Relaxed surfaces of Ca5B30Si4 (Cmmm)

Miller indices refer to the conventional cell with roughly a = 5.9 Å, b = 72.1 Å, c = 4.1 Å. A slab's termination, or an adsorbate's site, needn't be the most stable one. Unless it was free, the lattice is the bulk crystal's, which may come from another functional.

A (010) slab (60 B, 10 Ca and 8 Si atoms), relaxed in r2SCAN:
78
Lattice="4.1176 0 0 0 5.9077 0 0 0 48.6407" pbc="T T F"
Si 2.059 1.115 7.546
Si 2.059 4.793 7.546
Si 0 1.795 8.554
Si 0 4.112 8.554
B 0 0.849 10.34
B 0 5.059 10.34
B 1.235 0 11.221
B 2.883 0 11.221
Ca 2.059 2.954 11.396
B 0 0.88 12.094
B 0 5.028 12.094
B 0 2.073 13.277
B 0 3.835 13.277
Ca 2.059 0 14.137
B 1.227 2.954 14.15
B 2.891 2.954 14.15
B 0 2.077 15.018
B 0 3.83 15.018
B 0 0.874 16.182
B 0 5.033 16.182
B 1.228 0 17.053
B 2.889 0 17.053
Ca 2.059 2.954 17.075
B 0 0.875 17.924
B 0 5.033 17.924
B 0 2.079 19.089
B 0 3.829 19.089
Ca 2.059 0 19.968
B 1.228 2.954 19.96
B 2.89 2.954 19.96
B 0 2.079 20.831
B 0 3.829 20.831
B 0 0.875 21.996
B 0 5.033 21.996
B 1.228 0 22.867
B 2.89 0 22.867
Ca 2.059 2.954 22.87
B 0 0.875 23.738
B 0 5.033 23.738
B 0 2.079 24.903
B 0 3.829 24.903
Ca 2.059 0 25.771
B 1.228 2.954 25.774
B 2.89 2.954 25.774
B 0 2.079 26.645
B 0 3.829 26.645
B 0 0.875 27.809
B 0 5.033 27.809
B 1.228 0 28.68
B 2.89 0 28.68
Ca 2.059 2.954 28.672
B 0 0.875 29.552
B 0 5.032 29.552
B 0 2.079 30.716
B 0 3.829 30.716
Ca 2.059 0 31.565
B 1.228 2.954 31.588
B 2.889 2.954 31.588
B 0 2.079 32.459
B 0 3.828 32.459
B 0 0.876 33.622
B 0 5.031 33.622
B 1.227 0 34.49
B 2.891 0 34.49
Ca 2.059 2.954 34.503
B 0 0.881 35.364
B 0 5.027 35.364
B 0 2.074 36.547
B 0 3.834 36.547
Ca 2.059 0 37.245
B 1.235 2.954 37.42
B 2.883 2.954 37.42
B 0 2.105 38.3
B 0 3.802 38.3
Si 0 1.159 40.087
Si 0 4.749 40.087
Si 2.059 1.839 41.095
Si 2.059 4.069 41.095

A (010) slab with Si8 beyond the crystal's formula (120 B, 20 Ca and 24 Si atoms), relaxed in r2SCAN:
164
Lattice="4.1176 0 0 0 11.8154 0 0 0 55.5006" pbc="T T F"
Si 0 11.706 7.517
Si 0 9.704 8.586
Si 2.059 0.258 8.727
Si 2.059 8.817 9.289
Si 2.059 1.13 10.834
Si 2.059 4.762 10.831
Si 2.059 7.094 10.928
Si 2.059 10.513 10.982
Si 0 4.11 11.943
Si 0 1.759 11.952
Si 0 7.688 12.039
Si 0 10 12.071
B 0 0.85 13.75
B 0 5.043 13.754
B 0 6.744 13.781
B 0 10.961 13.799
B 1.234 0.017 14.651
B 2.883 0.017 14.651
B 1.235 5.893 14.656
B 2.883 5.893 14.656
Ca 2.059 2.991 14.844
Ca 2.059 8.838 14.819
B 0 0.904 15.508
B 0 5.006 15.514
B 0 6.775 15.52
B 0 10.95 15.526
B 0 2.079 16.704
B 0 3.831 16.709
B 0 7.979 16.7
B 0 9.747 16.705
Ca 2.059 0.002 17.588
B 1.227 2.954 17.584
B 2.89 2.954 17.584
Ca 2.059 5.908 17.588
B 1.227 8.861 17.575
B 2.891 8.861 17.575
B 0 2.074 18.446
B 0 3.83 18.449
B 0 7.984 18.443
B 0 9.735 18.446
B 0 0.872 19.61
B 0 5.032 19.612
B 0 6.781 19.608
B 0 10.938 19.61
Ca 2.059 2.954 20.519
B 1.228 5.909 20.482
B 2.889 5.909 20.482
Ca 2.059 8.861 20.516
B 1.228 11.814 20.481
B 2.889 11.814 20.481
B 0 0.875 21.352
B 0 5.034 21.354
B 0 6.784 21.352
B 0 10.94 21.353
B 0 2.079 22.517
B 0 3.83 22.518
B 0 7.987 22.517
B 0 9.737 22.519
Ca 2.059 -0.001 23.406
B 1.228 2.954 23.389
B 2.89 2.954 23.389
Ca 2.059 5.908 23.406
B 1.228 8.861 23.39
B 2.89 8.861 23.39
B 0 2.078 24.26
B 0 3.829 24.261
B 0 7.986 24.26
B 0 9.736 24.261
B 0 0.875 25.425
B 0 5.032 25.425
B 0 6.783 25.425
B 0 10.94 25.426
B 1.228 0 26.297
B 2.89 0 26.297
Ca 2.059 2.954 26.303
B 1.228 5.907 26.296
B 2.89 5.907 26.296
Ca 2.059 8.861 26.303
B 0 0.875 27.168
B 0 5.032 27.168
B 0 6.783 27.168
B 0 10.94 27.168
B 0 2.079 28.333
B 0 3.829 28.333
B 0 7.986 28.333
B 0 9.737 28.333
Ca 2.059 0 29.198
B 1.228 2.954 29.204
B 2.89 2.954 29.204
Ca 2.059 5.908 29.198
B 1.228 8.862 29.204
B 2.89 8.862 29.204
B 0 2.079 30.076
B 0 3.83 30.075
B 0 7.987 30.076
B 0 9.737 30.075
B 0 0.876 31.24
B 0 5.033 31.24
B 0 6.783 31.241
B 0 10.94 31.24
B 1.228 0 32.111
B 2.89 0 32.111
Ca 2.059 2.953 32.095
B 1.228 5.908 32.112
B 2.89 5.908 32.112
Ca 2.059 8.863 32.094
B 0 0.875 32.983
B 0 5.031 32.982
B 0 6.783 32.984
B 0 10.94 32.982
B 0 2.077 34.149
B 0 3.828 34.147
B 0 7.987 34.149
B 0 9.737 34.147
Ca 2.059 0.001 34.984
B 1.228 2.953 35.019
B 2.889 2.953 35.019
Ca 2.059 5.907 34.982
B 1.228 8.863 35.019
B 2.889 8.863 35.019
B 0 2.08 35.893
B 0 3.829 35.888
B 0 7.989 35.891
B 0 9.739 35.89
B 0 0.878 37.058
B 0 5.031 37.051
B 0 6.788 37.055
B 0 10.942 37.054
B 1.227 0 37.926
B 2.891 0 37.926
Ca 2.059 2.953 37.913
B 1.227 5.908 37.917
B 2.89 5.908 37.917
Ca 2.059 8.86 37.913
B 0 0.883 38.801
B 0 5.031 38.792
B 0 6.782 38.796
B 0 10.93 38.796
B 0 2.086 39.981
B 0 3.855 39.987
B 0 7.958 39.993
B 0 9.727 39.974
Ca 2.059 0.024 40.682
Ca 2.059 5.871 40.657
B 1.235 2.969 40.845
B 2.883 2.969 40.845
B 1.234 8.845 40.85
B 2.883 8.845 40.85
B 0 2.118 41.72
B 0 3.819 41.746
B 0 9.716 41.702
B 0 8.011 41.75
Si 0 10.677 43.429
Si 0 1.174 43.462
Si 0 7.103 43.548
Si 0 4.751 43.558
Si 2.059 10.164 44.518
Si 2.059 1.767 44.572
Si 2.059 4.1 44.67
Si 2.059 7.732 44.667
Si 2.059 0.045 46.212
Si 2.059 8.603 46.774
Si 0 10.973 46.915
Si 0 8.97 47.983

A (010) slab with Si8 beyond the crystal's formula (120 B, 20 Ca and 24 Si atoms), relaxed in r2SCAN:
164
Lattice="7.2011 0 0 2.4921 6.7561 0 0 0 55.5006" pbc="T T F"
Si 2.79 3.563 8.59
Si 4.538 6.559 8.581
Si 3.637 1.416 9.065
Si 1.198 1.951 9.06
Si 2.749 4.362 10.849
Si 4.591 5.776 10.847
Si 5.053 1.056 10.907
Si 6.991 2.32 10.904
Si 6.311 4.417 11.933
Si 8.227 5.716 11.935
Si 1.485 1.007 12.074
Si 3.359 2.373 12.075
B 5.536 3.867 13.731
B 9.003 6.265 13.733
B 0.707 0.49 13.807
B 4.139 2.887 13.808
B 6.483 1.002 14.645
B 5.565 2.375 14.644
B 4.153 4.399 14.653
B 3.186 5.735 14.653
Ca 3.596 0.012 14.825
Ca 1.252 3.366 14.826
B 0.706 0.495 15.53
B 4.142 2.884 15.531
B 5.593 3.895 15.5
B 8.948 6.239 15.501
B 1.695 1.183 16.708
B 3.153 2.195 16.709
B 6.554 4.567 16.699
B 7.987 5.567 16.7
B 3.124 0.681 17.576
Ca 6.024 1.689 17.586
B 1.723 2.696 17.577
B 7.973 4.061 17.579
Ca 3.67 5.067 17.586
B 6.567 6.073 17.579
B 1.706 1.189 18.448
B 3.141 2.188 18.449
B 6.549 4.564 18.442
B 7.99 5.57 18.442
B 0.717 0.5 19.61
B 4.13 2.877 19.61
B 5.564 3.877 19.609
B 8.975 6.256 19.609
B 6.499 1.008 20.481
B 5.549 2.37 20.481
Ca 1.246 3.379 20.518
B 4.144 4.385 20.48
B 3.195 5.748 20.48
Ca 6.093 6.755 20.518
B 0.718 0.5 21.352
B 4.129 2.878 21.353
B 5.565 3.879 21.351
B 8.975 6.255 21.352
B 1.705 1.188 22.517
B 3.142 2.19 22.518
B 6.552 4.567 22.517
B 7.988 5.567 22.517
B 3.126 0.682 23.389
Ca 6.024 1.689 23.407
B 1.721 2.696 23.389
B 7.972 4.059 23.389
Ca 3.669 5.067 23.407
B 6.568 6.075 23.389
B 1.705 1.188 24.26
B 3.141 2.19 24.26
B 6.552 4.567 24.26
B 7.988 5.567 24.26
B 0.718 0.5 25.425
B 4.128 2.878 25.425
B 5.565 3.879 25.425
B 8.975 6.255 25.425
Ca 3.601 0 26.303
B 6.499 1.007 26.296
B 5.549 2.371 26.296
Ca 1.246 3.378 26.303
B 4.145 4.386 26.297
B 3.194 5.749 26.297
B 0.718 0.501 27.168
B 4.129 2.878 27.168
B 5.565 3.878 27.168
B 8.975 6.256 27.168
B 1.705 1.189 28.333
B 3.141 2.19 28.333
B 6.552 4.566 28.333
B 7.988 5.568 28.333
B 3.125 0.681 29.204
Ca 6.024 1.689 29.197
B 1.721 2.697 29.204
B 7.972 4.06 29.204
Ca 3.669 5.067 29.197
B 6.568 6.075 29.204
B 1.705 1.189 30.076
B 3.141 2.189 30.075
B 6.552 4.567 30.076
B 7.988 5.568 30.075
B 0.718 0.501 31.241
B 4.129 2.877 31.24
B 5.565 3.879 31.24
B 8.975 6.256 31.24
Ca 3.6 0 32.094
B 6.499 1.008 32.112
B 5.549 2.371 32.112
Ca 1.246 3.378 32.094
B 4.144 4.385 32.111
B 3.194 5.749 32.112
B 0.718 0.5 32.983
B 4.128 2.877 32.983
B 5.564 3.879 32.983
B 8.975 6.256 32.983
B 1.705 1.188 34.149
B 3.141 2.189 34.148
B 6.552 4.567 34.148
B 7.988 5.568 34.149
B 3.126 0.682 35.02
Ca 6.024 1.688 34.982
B 1.721 2.697 35.019
B 7.972 4.059 35.019
Ca 3.669 5.068 34.983
B 6.567 6.075 35.02
B 1.706 1.19 35.892
B 3.14 2.19 35.89
B 6.553 4.567 35.891
B 7.988 5.567 35.891
B 0.721 0.504 37.059
B 4.129 2.879 37.052
B 5.564 3.878 37.052
B 8.973 6.253 37.058
Ca 3.6 0 37.915
B 6.498 1.006 37.922
B 5.547 2.371 37.924
Ca 1.246 3.378 37.914
B 4.146 4.386 37.924
B 3.194 5.75 37.922
B 0.716 0.5 38.802
B 4.117 2.872 38.792
B 5.575 3.884 38.792
B 8.976 6.256 38.801
B 1.677 1.172 40
B 3.128 2.183 39.97
B 6.564 4.573 39.971
B 8.015 5.585 39.999
Ca 6.018 1.701 40.675
Ca 3.674 5.055 40.675
B 3.117 0.668 40.848
B 6.576 6.088 40.848
B 1.705 2.692 40.856
B 7.988 4.065 40.856
B 3.131 2.18 41.692
B 6.563 4.577 41.694
B 1.734 1.2 41.769
B 7.96 5.558 41.768
Si 3.911 2.694 43.426
Si 5.785 4.06 43.427
Si 0.959 0.65 43.568
Si 8.736 6.108 43.565
Si 7.48 2.747 44.596
Si 2.217 4.012 44.593
Si 4.521 0.705 44.652
Si 5.171 6.047 44.654
Si 6.072 3.116 46.441
Si 3.633 3.651 46.436
Si 4.48 1.505 46.91
Si 5.224 5.264 46.92

A (010) slab with Si10 beyond the crystal's formula (120 B, 20 Ca and 26 Si atoms), relaxed in r2SCAN:
166
Lattice="5.9077 0 0 0 8.2353 0 0 0 55.5006" pbc="T T F"
Si 2.952 4.483 8.647
Si 1.274 6.176 8.631
Si 4.631 6.176 8.633
Si 2.952 7.87 8.647
Si 2.953 2.059 9.118
Si 1.2 2.059 10.768
Si 4.707 2.059 10.768
Si 1.16 6.176 11.019
Si 4.748 6.176 11.02
Si 1.792 0.05 12.008
Si 4.116 0.05 12.008
Si 1.792 4.068 12.008
Si 4.116 4.068 12.008
B 0.854 0.024 13.773
B 5.054 0.024 13.773
B 0.854 4.094 13.773
B 5.054 4.094 13.773
B 0 5.349 14.629
B 0 7.004 14.629
B 0 1.235 14.678
B 0 2.882 14.678
Ca 2.954 2.059 14.814
Ca 2.954 6.176 14.833
B 0.885 4.129 15.517
B 5.022 4.128 15.517
B 0.885 8.224 15.517
B 5.022 8.225 15.517
B 2.074 4.126 16.706
B 3.834 4.126 16.706
B 2.074 8.227 16.706
B 3.834 8.227 16.706
B 2.954 1.226 17.572
Ca 0 2.059 17.582
B 2.954 2.891 17.572
B 2.954 5.345 17.589
Ca 0 6.176 17.586
B 2.954 7.007 17.589
B 2.077 0.004 18.448
B 3.831 0.004 18.447
B 2.077 4.114 18.448
B 3.831 4.114 18.447
B 0.875 0.003 19.611
B 5.033 0.003 19.611
B 0.875 4.115 19.611
B 5.033 4.114 19.611
B 0 1.229 20.486
Ca 2.954 2.059 20.516
B 0 2.889 20.486
B 0 5.346 20.48
Ca 2.954 6.176 20.517
B 0 7.007 20.48
B 0.875 4.119 21.354
B 5.032 4.119 21.353
B 0.875 8.234 21.354
B 5.032 8.234 21.353
B 2.078 4.119 22.519
B 3.829 4.119 22.518
B 2.078 8.234 22.519
B 3.829 8.234 22.518
B 2.954 1.228 23.389
Ca 0 2.059 23.406
B 2.954 2.89 23.389
B 2.954 5.346 23.391
Ca 0 6.176 23.406
B 2.954 7.007 23.391
B 2.079 0 24.261
B 3.829 0 24.261
B 2.079 4.117 24.261
B 3.829 4.117 24.261
B 0.875 0 25.426
B 5.033 0 25.425
B 0.875 4.117 25.426
B 5.033 4.117 25.425
B 0 1.228 26.297
Ca 2.954 2.059 26.303
B 0 2.89 26.297
B 0 5.346 26.296
Ca 2.954 6.176 26.303
B 0 7.007 26.296
B 0.875 0 27.168
B 5.032 0 27.168
B 0.875 4.118 27.168
B 5.032 4.118 27.168
B 2.079 0 28.332
B 3.829 0 28.333
B 2.079 4.118 28.332
B 3.829 4.118 28.333
B 2.954 1.228 29.204
Ca 0 2.059 29.198
B 2.954 2.89 29.204
B 2.954 5.346 29.204
Ca 0 6.176 29.198
B 2.954 7.007 29.204
B 2.079 0 30.075
B 3.829 0 30.075
B 2.079 4.118 30.075
B 3.829 4.118 30.075
B 0.875 0 31.239
B 5.032 0 31.24
B 0.875 4.118 31.239
B 5.032 4.118 31.24
B 0 1.228 32.109
Ca 2.954 2.059 32.095
B 0 2.89 32.109
B 0 5.346 32.112
Ca 2.954 6.176 32.095
B 0 7.007 32.112
B 0.876 0.001 32.982
B 5.032 0.001 32.982
B 0.876 4.116 32.982
B 5.032 4.117 32.982
B 2.079 0.001 34.147
B 3.829 0.001 34.147
B 2.079 4.116 34.147
B 3.829 4.116 34.147
B 2.954 1.228 35.021
Ca 0 2.059 34.984
B 2.954 2.89 35.021
B 2.954 5.346 35.015
Ca 0 6.176 34.984
B 2.954 7.007 35.015
B 2.079 4.121 35.889
B 3.828 4.121 35.89
B 2.079 8.232 35.889
B 3.828 8.232 35.89
B 0.876 4.121 37.053
B 5.031 4.122 37.053
B 0.876 8.232 37.053
B 5.031 8.231 37.053
B 0 1.228 37.912
Ca 2.954 2.059 37.915
B 0 2.89 37.912
B 0 5.344 37.929
Ca 2.954 6.176 37.919
B 0 7.009 37.929
B 0.88 0.009 38.794
B 5.028 0.008 38.794
B 0.88 4.109 38.794
B 5.028 4.109 38.794
B 2.068 0.011 39.983
B 3.839 0.011 39.983
B 2.068 4.107 39.983
B 3.839 4.107 39.983
Ca 0 2.059 40.668
Ca 0 6.176 40.687
B 2.953 5.353 40.823
B 2.953 7 40.823
B 2.954 1.231 40.872
B 2.954 2.886 40.872
B 2.1 4.141 41.728
B 3.808 4.142 41.728
B 2.1 8.212 41.728
B 3.808 8.211 41.728
Si 1.162 4.168 43.493
Si 4.746 4.168 43.493
Si 1.162 8.185 43.493
Si 4.746 8.185 43.493
Si 1.794 2.059 44.481
Si 4.113 2.059 44.48
Si 1.754 6.176 44.733
Si 4.154 6.176 44.733
Si 0.001 6.176 46.382
Si 0.002 0.365 46.853
Si 1.68 2.059 46.87
Si 4.231 2.059 46.868
Si 0.002 3.753 46.853

A (010) slab with Si6 beyond the crystal's formula (120 B, 20 Ca and 22 Si atoms), relaxed in r2SCAN:
162
Lattice="4.1176 0 0 0 11.8154 0 0 0 55.5006" pbc="T T F"
Si 2.059 5.859 8.834
Si 2.059 2.943 9.249
Si 0 4.322 9.199
Si 2.059 7.159 10.781
Si 2.059 10.605 10.795
Si 2.059 1.145 10.901
Si 2.059 4.677 11.006
Si 0 1.756 12.035
Si 0 7.7 11.967
Si 0 10.044 11.967
Si 0 4.07 12.056
B 0 6.766 13.749
B 0 0.849 13.798
B 0 5.065 13.776
B 0 10.959 13.772
B 1.235 5.921 14.641
B 2.883 5.921 14.641
B 1.234 11.807 14.671
B 2.883 11.807 14.671
Ca 2.059 8.908 14.818
Ca 2.059 2.899 14.855
B 0 0.872 15.537
B 0 5.029 15.51
B 0 6.802 15.503
B 0 10.92 15.526
B 0 2.072 16.713
B 0 3.838 16.703
B 0 7.979 16.703
B 0 9.734 16.708
B 1.227 2.958 17.581
B 2.891 2.958 17.581
Ca 2.059 5.916 17.587
B 1.227 8.856 17.582
B 2.89 8.856 17.582
Ca 2.059 11.806 17.595
B 0 3.835 18.447
B 0 7.979 18.446
B 0 9.734 18.448
B 0 2.083 18.451
B 0 0.876 19.612
B 0 5.034 19.612
B 0 6.781 19.613
B 0 10.94 19.611
B 1.228 0 20.482
B 2.889 0 20.482
Ca 2.059 2.956 20.519
B 1.228 5.907 20.484
B 2.889 5.907 20.484
Ca 2.059 8.859 20.521
B 0 0.874 21.354
B 0 5.032 21.354
B 0 6.782 21.355
B 0 10.94 21.353
B 0 2.078 22.519
B 0 3.829 22.519
B 0 7.986 22.52
B 0 9.736 22.518
Ca 2.059 0 23.408
B 1.228 2.953 23.39
B 2.89 2.953 23.39
Ca 2.059 5.907 23.408
B 1.228 8.862 23.39
B 2.89 8.862 23.39
B 0 2.078 24.262
B 0 3.829 24.261
B 0 7.987 24.262
B 0 9.737 24.261
B 0 0.875 25.426
B 0 5.032 25.426
B 0 6.783 25.426
B 0 10.94 25.426
B 1.228 0 26.297
B 2.89 0 26.297
Ca 2.059 2.954 26.303
B 1.228 5.908 26.297
B 2.89 5.908 26.297
Ca 2.059 8.862 26.303
B 0 0.875 27.168
B 0 5.032 27.168
B 0 6.783 27.168
B 0 10.94 27.168
B 0 2.079 28.332
B 0 3.829 28.332
B 0 7.986 28.332
B 0 9.737 28.332
Ca 2.059 0 29.197
B 1.228 2.954 29.204
B 2.89 2.954 29.204
Ca 2.059 5.908 29.197
B 1.228 8.862 29.204
B 2.89 8.862 29.204
B 0 2.079 30.075
B 0 3.829 30.075
B 0 7.986 30.075
B 0 9.737 30.075
B 0 0.875 31.239
B 0 5.033 31.239
B 0 6.783 31.239
B 0 10.94 31.239
B 1.228 0 32.11
B 2.89 0 32.11
Ca 2.059 2.954 32.093
B 1.228 5.908 32.11
B 2.89 5.908 32.11
Ca 2.059 8.861 32.093
B 0 0.876 32.981
B 0 5.033 32.982
B 0 6.784 32.982
B 0 10.94 32.982
B 0 2.079 34.146
B 0 3.83 34.146
B 0 7.987 34.146
B 0 9.737 34.147
Ca 2.059 0.003 34.98
B 1.228 2.954 35.017
B 2.889 2.954 35.017
Ca 2.059 5.906 34.981
B 1.228 8.862 35.018
B 2.889 8.862 35.018
B 0 2.08 35.888
B 0 3.827 35.889
B 0 7.986 35.889
B 0 9.737 35.89
B 0 6.779 37.049
B 0 0.882 37.054
B 0 5.026 37.054
B 0 10.943 37.052
B 1.227 0.005 37.919
B 2.89 0.005 37.919
Ca 2.059 2.945 37.913
B 1.227 5.903 37.919
B 2.891 5.903 37.919
Ca 2.059 8.871 37.905
B 0 0.882 38.798
B 0 5.024 38.798
B 0 6.789 38.788
B 0 10.943 38.792
B 0 2.06 39.997
B 0 3.833 39.99
B 0 7.989 39.964
B 0 9.757 39.975
Ca 2.059 5.963 40.646
Ca 2.059 11.769 40.682
B 1.234 8.87 40.83
B 2.883 8.87 40.83
B 1.235 2.941 40.86
B 2.883 2.941 40.86
B 0 3.797 41.725
B 0 8.013 41.703
B 0 9.718 41.729
B 0 2.096 41.751
Si 0 4.791 43.445
Si 0 1.162 43.533
Si 0 7.105 43.466
Si 0 10.633 43.534
Si 2.059 4.185 44.494
Si 2.059 7.716 44.599
Si 2.059 1.702 44.719
Si 2.059 10.071 44.705
Si 0 4.539 46.302
Si 2.059 5.918 46.251
Si 2.059 3.002 46.667
